Relaxed crystal structures

Sm2SiI2 (R-3m), relaxed in rev-vdW-DF2:
{"group": "R-3m", "cell": {"a": 4.252, "c": 31.946}, "sites": [["Sm", "6c", 0, 0, 0.3838], ["Si", "3a", 0, 0, 0], ["I", "6c", 0, 0, 0.2192]]}

Zr2BI2 (R-3m), relaxed in rev-vdW-DF2:
{"group": "R-3m", "cell": {"a": 3.685, "c": 30.506}, "sites": [["Zr", "6c", 0, 0, 0.3739], ["B", "3a", 0, 0, 0], ["I", "6c", 0, 0, 0.2247]]}

Zr2BCl2 (R-3m), relaxed in rev-vdW-DF2:
{"group": "R-3m", "cell": {"a": 3.495, "c": 27.098}, "sites": [["Zr", "6c", 0, 0, 0.3808], ["B", "3a", 0, 0, 0], ["Cl", "6c", 0, 0, 0.222]]}

Zr2BBr2 (R-3m), relaxed in rev-vdW-DF2:
{"group": "R-3m", "cell": {"a": 3.561, "c": 28.62}, "sites": [["Zr", "6c", 0, 0, 0.3777], ["B", "3a", 0, 0, 0], ["Br", "6c", 0, 0, 0.2229]]}

Zr2BBr2 (R-3m), relaxed in r2SCAN+D4:
{"group": "R-3m", "cell": {"a": 3.571, "c": 28.963}, "sites": [["Zr", "6c", 0, 0, 0.3771], ["B", "3a", 0, 0, 0], ["Br", "6c", 0, 0, 0.2243]]}

Sc2BBr2 (R-3m), relaxed in rev-vdW-DF2:
{"group": "R-3m", "cell": {"a": 3.538, "c": 28.889}, "sites": [["Sc", "6c", 0, 0, 0.3816], ["B", "3a", 0, 0, 0], ["Br", "6c", 0, 0, 0.223]]}

ScZrBBr2 (R3m), relaxed in rev-vdW-DF2:
{"group": "R3m", "cell": {"a": 3.59, "c": 28.383}, "sites": [["Sc", "3a", 0, 0, 0.379], ["Zr", "3a", 0, 0, 0.6222], ["B", "3a", 0, 0, -0.0026], ["Br", "3a", 0, 0, 0.222], ["Br", "3a", 0, 0, 0.7751]]}

Hf2BCl2 (R-3m), relaxed in rev-vdW-DF2:
{"group": "R-3m", "cell": {"a": 3.457, "c": 26.96}, "sites": [["Hf", "6c", 0, 0, 0.3795], ["B", "3a", 0, 0, 0], ["Cl", "6c", 0, 0, 0.2227]]}

Ti2BCl2 (R-3m), relaxed in rev-vdW-DF2:
{"group": "R-3m", "cell": {"a": 3.271, "c": 26.091}, "sites": [["Ti", "6c", 0, 0, 0.3788], ["B", "3a", 0, 0, 0], ["Cl", "6c", 0, 0, 0.2255]]}

Ti2BBr2 (R-3m), relaxed in rev-vdW-DF2:
{"group": "R-3m", "cell": {"a": 3.366, "c": 27.467}, "sites": [["Ti", "6c", 0, 0, 0.3755], ["B", "3a", 0, 0, 0], ["Br", "6c", 0, 0, 0.2266]]}

Ti2BCl2 (R-3m), relaxed in r2SCAN:
{"group": "R-3m", "cell": {"a": 3.283, "c": 26.971}, "sites": [["Ti", "6c", 0, 0, 0.3772], ["B", "3a", 0, 0, 0], ["Cl", "6c", 0, 0, 0.229]]}
